Relaxed structures: K2MgGeS4

Films of K2MgGeS4 with (100) faces were cut to different thicknesses. Each has the bulk's composition, and bare surfaces. Indices refer to the conventional cell of the ordered crystal (C2). The in-plane lattice was held at the bulk's, and all atoms relaxed.

K2MgGeS4 (C2), relaxed in r2SCAN:
{"group": "C2", "cell": {"a": 9.811, "b": 8.429, "c": 7.056, "beta": 133.85}, "sites": [["Ge", "2b", 0, 0.7755, 0.5], ["K", "2a", 0, 0.9986, 0], ["K", "2b", 0, 0.2669, 0.5], ["Mg", "2a", 0, 0.5191, 0], ["S", "4c", 0.1526, 0.642, 0.8725], ["S", "4c", 0.2228, 0.9163, 0.5695]]}

K2MgGeS4 (C2), relaxed in r2SCAN+D3(BJ):
{"group": "C2", "cell": {"a": 9.788, "b": 8.237, "c": 7.036, "beta": 133.86}, "sites": [["Ge", "2b", 0, 0.7751, 0.5], ["K", "2a", 0, 0.9989, 0], ["K", "2b", 0, 0.2691, 0.5], ["Mg", "2a", 0, 0.518, 0], ["S", "4c", 0.1547, 0.6403, 0.8745], ["S", "4c", 0.2228, 0.9175, 0.5675]]}

The (100) surface of K2MgGeS4 (C2), 3.5 Å film, relaxed in HSE06:
8
Lattice="8.614 0 0 0 7.0362 0 0 0 16.1463" pbc="T T F"
S 3.093 1.713 7.074
S 0.388 5.671 7.113
Ge 1.735 0.193 8.073
K 5.639 0.193 8.073
Mg 1.852 3.711 8.073
K 6.868 3.711 8.073
S 0.388 1.75 9.033
S 3.093 5.708 9.072

The (100) surface of K2MgGeS4 (C2), 3.5 Å film, relaxed in PBEsol:
8
Lattice="8.3233 0 0 0 7.0203 0 0 0 16.1463" pbc="T T F"
S 3.094 1.736 7.141
S 0.286 5.649 7.173
Ge 1.699 0.192 8.073
K 5.738 0.192 8.073
Mg 1.754 3.702 8.073
K 6.326 3.702 8.073
S 0.286 1.756 8.974
S 3.094 5.668 9.005

The (100) surface of K2MgGeS4 (C2), 3.5 Å film, relaxed in r2SCAN:
8
Lattice="8.43 0 0 0 7.0488 0 0 0 16.1463" pbc="T T F"
S 3.109 1.737 7.134
S 0.313 5.678 7.166
Ge 1.72 0.193 8.073
K 5.798 0.193 8.073
Mg 1.778 3.717 8.073
K 6.423 3.717 8.073
S 0.313 1.757 8.98
S 3.109 5.698 9.012

The (100) surface of K2MgGeS4 (C2), 3.5 Å film, relaxed in r2SCAN+D3(BJ):
8
Lattice="8.2425 0 0 0 7.0303 0 0 0 16.1463" pbc="T T F"
S 3.12 1.751 7.155
S 0.316 5.661 7.161
Ge 1.72 0.192 8.073
K 5.827 0.192 8.073
Mg 1.729 3.708 8.073
K 5.913 3.708 8.073
S 0.316 1.754 8.986
S 3.12 5.665 8.992

The (100) surface of K2MgGeS4 (C2), 7.1 Å film, relaxed in HSE06:
16
Lattice="8.614 0 0 0 7.0362 0 0 0 19.6717" pbc="T T F"
K 3.773 4.349 7.042
S 0.909 6.18 7.45
S 4.367 0.253 7.91
K 7.311 1.388 8.193
S 1.658 2.621 8.391
Ge 2.26 0.485 8.555
S 6.568 4.511 9.062
Mg 0.518 4.711 9.437
Mg 4.825 6.421 10.235
S 2.261 6.621 10.609
Ge 6.567 3.611 11.117
S 5.965 1.475 11.28
K 3.004 2.708 11.479
S 0.06 3.843 11.761
S 5.216 4.953 12.222
K 8.08 6.783 12.63

The (100) surface of K2MgGeS4 (C2), 7.1 Å film, relaxed in PBEsol:
16
Lattice="8.3233 0 0 0 7.0203 0 0 0 19.6717" pbc="T T F"
K 3.643 4.41 6.987
S 0.829 6.187 7.406
S 4.284 0.256 7.886
K 7.069 1.447 8.264
S 1.614 2.671 8.366
Ge 2.18 0.515 8.514
S 6.298 4.497 9.094
Mg 0.524 4.762 9.458
Mg 4.685 6.345 10.214
S 2.136 6.61 10.577
Ge 6.342 3.572 11.157
S 5.775 1.416 11.306
K 2.907 2.64 11.408
S 0.123 3.831 11.786
S 4.99 4.92 12.266
K 7.804 6.697 12.684

The (100) surface of K2MgGeS4 (C2), 7.1 Å film, relaxed in r2SCAN:
16
Lattice="8.43 0 0 0 7.0488 0 0 0 19.6717" pbc="T T F"
K 3.703 4.393 6.983
S 0.857 6.214 7.412
S 4.308 0.267 7.888
K 7.153 1.44 8.217
S 1.633 2.657 8.391
Ge 2.207 0.507 8.52
S 6.392 4.526 9.096
Mg 0.526 4.764 9.45
Mg 4.741 6.389 10.221
S 2.177 6.626 10.576
Ge 6.422 3.596 11.151
S 5.848 1.446 11.281
K 2.937 2.664 11.454
S 0.093 3.836 11.784
S 5.072 4.938 12.259
K 7.918 6.759 12.689

The (100) surface of K2MgGeS4 (C2), 7.1 Å film, relaxed in r2SCAN+D3(BJ):
16
Lattice="8.2425 0 0 0 7.0303 0 0 0 19.6717" pbc="T T F"
K 3.642 4.401 6.93
S 0.8 6.216 7.393
S 4.242 0.259 7.87
K 6.992 1.482 8.229
S 1.62 2.684 8.388
Ge 2.151 0.524 8.497
S 6.219 4.499 9.117
Mg 0.518 4.779 9.457
Mg 4.64 6.344 10.214
S 2.097 6.624 10.554
Ge 6.272 3.568 11.174
S 5.741 1.409 11.284
K 2.87 2.611 11.442
S 0.121 3.834 11.801
S 4.921 4.906 12.279
K 7.763 6.722 12.742

The (100) surface of K2MgGeS4 (C2), 10.6 Å film, relaxed in HSE06:
24
Lattice="8.614 0 0 0 7.0362 0 0 0 23.1971" pbc="T T F"
S 4.101 1.209 6.9
S 0.915 6.429 6.979
K 4.374 4.247 7.769
Ge 2.356 0.721 8.037
K 6.998 0.972 8.117
Mg 0.883 4.833 8.762
S 1.223 2.413 9.039
S 2.831 6.347 9.806
S 7.436 5.135 10.031
S 5.23 2.397 10.454
K 0.315 0.385 11.599
Mg 4.282 0.385 11.599
K 2.685 3.903 11.599
Ge 6.421 3.903 11.599
S 5.23 5.409 12.743
S 7.436 2.672 13.166
S 2.831 1.459 13.391
S 1.223 5.393 14.159
Mg 0.883 2.974 14.435
K 6.998 6.835 15.08
Ge 2.356 0.05 15.16
K 4.374 3.559 15.428
S 0.915 1.378 16.218
S 4.101 6.598 16.297

The (100) surface of K2MgGeS4 (C2), 10.6 Å film, relaxed in PBEsol:
24
Lattice="8.3233 0 0 0 7.0203 0 0 0 23.1971" pbc="T T F"
S 3.992 1.291 6.874
S 0.869 6.412 6.947
K 4.339 4.264 7.811
Ge 2.282 0.739 8.035
K 6.75 0.941 8.163
Mg 0.864 4.825 8.737
S 1.127 2.403 9.075
S 2.785 6.316 9.786
S 7.154 5.17 10.035
S 4.997 2.406 10.407
K 0.329 0.384 11.599
Mg 4.171 0.384 11.599
K 2.493 3.895 11.599
Ge 6.168 3.895 11.599
S 4.997 5.383 12.79
S 7.154 2.619 13.162
S 2.785 1.473 13.411
S 1.127 5.386 14.122
Mg 0.864 2.964 14.46
K 6.75 6.848 15.034
Ge 2.282 0.03 15.162
K 4.339 3.525 15.386
S 0.869 1.377 16.25
S 3.992 6.498 16.323

The (100) surface of K2MgGeS4 (C2), 10.6 Å film, relaxed in r2SCAN:
24
Lattice="8.43 0 0 0 7.0488 0 0 0 23.1971" pbc="T T F"
S 4.032 1.226 6.864
S 0.892 6.415 6.942
K 4.352 4.27 7.761
Ge 2.311 0.711 8.015
K 6.847 0.948 8.135
Mg 0.872 4.83 8.734
S 1.178 2.406 9.028
S 2.795 6.344 9.789
S 7.263 5.154 10.027
S 5.087 2.405 10.434
K 0.3 0.386 11.599
Mg 4.194 0.386 11.599
K 2.544 3.91 11.599
Ge 6.258 3.91 11.599
S 5.087 5.416 12.763
S 7.263 2.666 13.17
S 2.795 1.477 13.408
S 1.178 5.415 14.169
Mg 0.872 2.99 14.463
K 6.847 6.872 15.062
Ge 2.311 0.061 15.182
K 4.352 3.551 15.436
S 0.892 1.405 16.255
S 4.032 6.594 16.333

The (100) surface of K2MgGeS4 (C2), 10.6 Å film, relaxed in r2SCAN+D3(BJ):
24
Lattice="8.2425 0 0 0 7.0303 0 0 0 23.1971" pbc="T T F"
S 3.943 1.268 6.831
S 0.861 6.375 6.925
K 4.354 4.281 7.759
Ge 2.255 0.708 8.005
K 6.667 0.9 8.175
Mg 0.866 4.798 8.715
S 1.115 2.379 9.04
S 2.772 6.315 9.766
S 7.101 5.154 10.039
S 4.94 2.406 10.422
K 0.305 0.385 11.599
Mg 4.111 0.385 11.599
K 2.403 3.9 11.599
Ge 6.1 3.9 11.599
S 4.94 5.394 12.775
S 7.101 2.646 13.158
S 2.772 1.485 13.431
S 1.115 5.421 14.157
Mg 0.866 3.002 14.482
K 6.667 6.9 15.023
Ge 2.255 0.062 15.192
K 4.354 3.519 15.438
S 0.861 1.425 16.272
S 3.943 6.533 16.366
